Relaxed surfaces of Ta18W12In5Tl (Pmm2)

Miller indices refer to the conventional cell with roughly a = 3.2 Å, b = 3.2 Å, c = 64.4 Å. A slab's termination, or an adsorbate's site, needn't be the most stable one. Unless it was free, the lattice is the bulk crystal's, which may come from another functional.

A (113) slab (25 In, 90 Ta, 5 Tl and 60 W atoms), relaxed in r2SCAN with the first 97 atoms held:
180
Lattice="4.5815 0 0 2.2763 64.8258 0 0 0 29.3917" pbc="T T F"
Ta 2.286 15.523 11.768
W 4.567 59.176 11.815
Ta 4.577 17.26 11.953
In 1.138 28.315 11.98
In 2.281 39.359 12.006
Ta 2.276 60.791 11.987
W 2.286 18.81 12.119
In 3.429 30.737 12.238
Ta 4.572 41.3 12.213
W 4.567 62.404 12.159
Ta 4.577 20.428 12.291
Ta 2.276 63.957 12.324
W 2.281 42.784 12.371
Ta 2.291 0.873 12.51
W 2.286 22.048 12.464
Ta 4.572 44.403 12.543
Ta 4.577 23.529 12.622
W 4.581 2.426 12.676
W 2.281 46.021 12.716
Ta 2.291 4.04 12.848
In 2.286 25.487 12.83
In 3.429 36.541 12.857
Ta 4.572 47.572 12.881
W 4.581 5.654 13.02
Ta 2.281 49.307 13.066
Ta 2.291 7.207 13.185
W 4.572 50.861 13.232
Ta 4.581 8.948 13.371
Ta 2.281 52.474 13.404
W 2.291 10.502 13.537
W 4.572 54.086 13.576
Ta 4.581 12.114 13.708
Tl 4.577 33.506 13.685
Ta 2.281 55.64 13.741
W 2.291 13.727 13.88
Ta 4.572 57.381 13.927
Ta 4.581 15.28 14.046
W 2.281 58.933 14.092
Ta 2.291 17.017 14.231
In 3.434 28.072 14.258
In 4.577 39.116 14.283
Ta 4.572 60.548 14.265
W 4.581 18.567 14.396
W 2.281 62.162 14.437
In 1.143 30.495 14.516
Ta 2.286 41.057 14.49
Ta 2.291 20.185 14.569
W 4.577 42.541 14.649
Ta 4.572 63.715 14.602
W 4.581 21.805 14.742
Ta 4.586 0.63 14.788
Ta 2.286 44.16 14.821
Ta 2.291 23.286 14.9
W 2.296 2.183 14.953
W 4.577 45.778 14.994
Ta 4.586 3.797 15.125
In 4.581 25.244 15.108
In 5.724 36.298 15.135
Ta 2.286 47.329 15.159
W 2.296 5.412 15.298
Ta 4.577 49.065 15.344
Ta 4.586 6.964 15.463
W 2.286 50.618 15.51
Ta 2.296 8.705 15.649
Ta 4.577 52.231 15.682
W 4.586 10.259 15.814
W 2.286 53.843 15.854
Ta 2.296 11.871 15.986
Tl 2.291 33.263 15.963
Ta 4.577 55.397 16.019
W 4.586 13.484 16.158
Ta 2.286 57.138 16.205
Ta 2.296 15.037 16.324
W 4.577 58.69 16.37
Ta 4.586 16.774 16.509
In 1.148 27.829 16.536
Ta 2.286 60.305 16.542
In 2.291 38.873 16.561
W 2.296 18.324 16.674
W 4.577 61.919 16.714
Ta 4.586 19.942 16.847
In 3.439 30.252 16.794
Ta 4.581 40.814 16.768
W 2.291 42.298 16.926
Ta 2.286 63.472 16.88
W 2.296 21.562 17.019
Ta 2.3 0.387 17.066
Ta 4.581 43.918 17.099
W 4.591 1.94 17.231
Ta 4.586 23.044 17.177
W 2.291 45.535 17.272
Ta 2.3 3.554 17.403
In 2.296 25.001 17.386
In 3.439 36.056 17.413
Ta 4.581 47.086 17.437
W 4.591 5.169 17.575
Ta 2.291 48.822 17.622
In 2.289 41.287 5.994
In 2.214 38.981 7.829
Ta 4.587 41.978 7.779
W 2.291 43.472 7.83
Ta 4.582 44.994 8.082
W 2.285 46.603 8.221
Ta 4.571 48.086 8.373
Ta 2.282 49.863 8.564
Tl 3.507 36.248 8.669
W 4.571 51.371 8.732
Ta 2.28 52.97 8.937
W 4.572 54.579 9.081
Ta 2.28 56.094 9.238
Ta 4.568 57.905 9.432
W 2.276 59.415 9.596
In 4.529 39.62 9.724
Ta 2.283 41.622 9.759
Ta 4.567 61.026 9.798
W 2.276 62.642 9.939
W 4.576 43.097 10.113
Ta 4.567 64.157 10.104
Ta 4.582 1.148 10.297
Ta 2.285 44.707 10.291
W 4.575 46.312 10.449
W 2.29 2.663 10.456
Ta 2.283 47.855 10.611
Ta 4.581 4.275 10.66
W 2.29 5.894 10.802
In 5.664 36.869 10.831
Ta 4.573 49.567 10.796
Ta 4.581 7.408 10.964
W 2.281 51.119 10.956
Ta 4.572 52.73 11.136
Ta 2.291 9.23 11.16
W 4.582 10.753 11.32
Tl 2.232 33.812 11.349
W 2.281 54.342 11.299
Ta 2.29 12.363 11.518
Ta 4.571 55.9 11.464
W 4.58 13.991 11.648
Ta 2.279 57.617 11.649
Ta 2.298 6.726 17.741
W 4.578 50.356 17.742
Ta 4.587 8.443 17.926
Ta 2.286 51.982 17.872
W 2.296 9.999 18.09
W 4.576 53.59 18.07
Ta 2.286 55.115 18.23
Ta 4.587 11.609 18.253
W 2.296 13.219 18.434
Tl 4.691 32.763 18.355
Ta 4.577 56.937 18.425
Ta 4.587 14.768 18.592
In 3.547 27.395 18.648
W 2.287 58.451 18.588
Ta 4.577 60.069 18.73
Ta 2.296 16.474 18.782
W 4.585 18.017 18.946
W 2.286 61.682 18.934
Ta 2.294 19.614 19.103
In 1.333 29.756 19.149
Ta 4.576 63.197 19.093
Ta 0.009 0.187 19.286
W 4.579 21.228 19.305
W 2.301 1.702 19.451
Ta 2.277 22.687 19.501
Ta 4.592 3.317 19.592
W 2.301 4.928 19.795
In 4.554 24.563 19.79
Ta 4.589 6.435 19.958
Ta 2.297 8.244 20.154
W 4.587 9.758 20.311
Ta 2.296 11.357 20.454
W 4.587 12.956 20.661
Ta 2.297 14.458 20.83
Ta 4.587 16.218 21.025
W 2.294 17.689 21.186
Ta 4.581 19.299 21.324
In 1.429 26.827 21.275
In 3.653 28.886 21.298
W 2.287 20.821 21.505
Ta 4.572 22.225 21.743
In 2.318 24.089 22.188

A (113) slab (25 In, 90 Ta, 5 Tl and 60 W atoms), relaxed in r2SCAN with the first 97 atoms held:
180
Lattice="4.5815 0 0 2.2763 64.8258 0 0 0 29.3917" pbc="T T F"
Ta 2.286 15.523 11.768
W 4.567 59.176 11.815
Ta 4.577 17.26 11.953
In 1.138 28.315 11.98
In 2.281 39.359 12.006
Ta 2.276 60.791 11.987
W 2.286 18.81 12.119
In 3.429 30.737 12.238
Ta 4.572 41.3 12.213
W 4.567 62.404 12.159
Ta 4.577 20.428 12.291
Ta 2.276 63.957 12.324
W 2.281 42.784 12.371
Ta 2.291 0.873 12.51
W 2.286 22.048 12.464
Ta 4.572 44.403 12.543
Ta 4.577 23.529 12.622
W 4.581 2.426 12.676
W 2.281 46.021 12.716
Ta 2.291 4.04 12.848
In 2.286 25.487 12.83
In 3.429 36.541 12.857
Ta 4.572 47.572 12.881
W 4.581 5.654 13.02
Ta 2.281 49.307 13.066
Ta 2.291 7.207 13.185
W 4.572 50.861 13.232
Ta 4.581 8.948 13.371
Ta 2.281 52.474 13.404
W 2.291 10.502 13.537
W 4.572 54.086 13.576
Ta 4.581 12.114 13.708
Tl 4.577 33.506 13.685
Ta 2.281 55.64 13.741
W 2.291 13.727 13.88
Ta 4.572 57.381 13.927
Ta 4.581 15.28 14.046
W 2.281 58.933 14.092
Ta 2.291 17.017 14.231
In 3.434 28.072 14.258
In 4.577 39.116 14.283
Ta 4.572 60.548 14.265
W 4.581 18.567 14.396
W 2.281 62.162 14.437
In 1.143 30.495 14.516
Ta 2.286 41.057 14.49
Ta 2.291 20.185 14.569
W 4.577 42.541 14.649
Ta 4.572 63.715 14.602
W 4.581 21.805 14.742
Ta 4.586 0.63 14.788
Ta 2.286 44.16 14.821
Ta 2.291 23.286 14.9
W 2.296 2.183 14.953
W 4.577 45.778 14.994
Ta 4.586 3.797 15.125
In 4.581 25.244 15.108
In 5.724 36.298 15.135
Ta 2.286 47.329 15.159
W 2.296 5.412 15.298
Ta 4.577 49.065 15.344
Ta 4.586 6.964 15.463
W 2.286 50.618 15.51
Ta 2.296 8.705 15.649
Ta 4.577 52.231 15.682
W 4.586 10.259 15.814
W 2.286 53.843 15.854
Ta 2.296 11.871 15.986
Tl 2.291 33.263 15.963
Ta 4.577 55.397 16.019
W 4.586 13.484 16.158
Ta 2.286 57.138 16.205
Ta 2.296 15.037 16.324
W 4.577 58.69 16.37
Ta 4.586 16.774 16.509
In 1.148 27.829 16.536
Ta 2.286 60.305 16.542
In 2.291 38.873 16.561
W 2.296 18.324 16.674
W 4.577 61.919 16.714
Ta 4.586 19.942 16.847
In 3.439 30.252 16.794
Ta 4.581 40.814 16.768
W 2.291 42.298 16.926
Ta 2.286 63.472 16.88
W 2.296 21.562 17.019
Ta 2.3 0.387 17.066
Ta 4.581 43.918 17.099
W 4.591 1.94 17.231
Ta 4.586 23.044 17.177
W 2.291 45.535 17.272
Ta 2.3 3.554 17.403
In 2.296 25.001 17.386
In 3.439 36.056 17.413
Ta 4.581 47.086 17.437
W 4.591 5.169 17.575
Ta 2.291 48.822 17.622
In 2.284 41.288 5.994
In 2.195 38.976 7.823
Ta 4.582 41.986 7.773
W 2.287 43.475 7.828
Ta 4.58 44.997 8.081
W 2.285 46.605 8.221
Ta 4.572 48.087 8.373
Tl 3.513 36.239 8.609
Ta 2.281 49.864 8.564
W 4.571 51.373 8.733
Ta 2.28 52.971 8.937
W 4.572 54.58 9.081
Ta 2.28 56.094 9.238
Ta 4.568 57.905 9.432
W 2.276 59.415 9.595
In 4.514 39.634 9.712
Ta 2.276 41.622 9.758
Ta 4.567 61.026 9.798
W 2.276 62.642 9.939
W 4.573 43.098 10.112
Ta 4.567 64.157 10.104
Ta 4.582 1.148 10.297
Ta 2.284 44.707 10.29
In 1.132 31.128 10.357
W 4.574 46.313 10.45
W 2.29 2.663 10.456
Ta 2.282 47.856 10.611
Ta 4.581 4.275 10.66
W 2.29 5.894 10.801
In 5.639 36.909 10.795
Ta 4.572 49.567 10.796
Ta 4.581 7.408 10.964
W 2.281 51.119 10.956
Ta 4.571 52.731 11.136
Ta 2.291 9.23 11.16
Tl 2.318 33.951 11.193
W 4.582 10.753 11.319
W 2.28 54.343 11.299
Ta 2.291 12.363 11.518
Ta 4.57 55.9 11.464
W 4.581 13.99 11.648
Ta 2.278 57.618 11.649
Ta 2.298 6.726 17.741
W 4.578 50.355 17.742
Ta 4.587 8.443 17.926
Ta 2.286 51.982 17.872
W 2.296 9.999 18.09
W 4.576 53.59 18.07
Ta 2.286 55.115 18.23
Ta 4.587 11.609 18.252
Tl 4.645 32.864 18.327
W 2.296 13.22 18.434
Ta 4.577 56.937 18.426
Ta 4.587 14.769 18.592
W 2.287 58.451 18.589
Ta 4.577 60.069 18.73
Ta 2.295 16.475 18.781
In 3.588 27.481 18.788
W 4.581 18.019 18.947
W 2.286 61.682 18.934
Ta 2.282 19.615 19.104
In 1.177 29.686 19.103
Ta 4.576 63.197 19.093
Ta 0.009 0.187 19.287
W 4.558 21.232 19.307
W 2.301 1.702 19.451
Ta 2.231 22.692 19.515
Ta 4.592 3.317 19.592
W 2.3 4.928 19.795
In 4.493 24.553 19.768
Ta 4.589 6.435 19.958
Ta 2.296 8.244 20.154
W 4.586 9.758 20.311
Ta 2.296 11.358 20.454
W 4.588 12.957 20.661
Ta 2.298 14.459 20.83
In 1.588 26.793 20.938
Ta 4.585 16.219 21.024
W 2.286 17.691 21.185
Ta 4.569 19.304 21.322
W 2.264 20.822 21.506
Ta 4.543 22.228 21.744
In 2.281 24.125 22.191
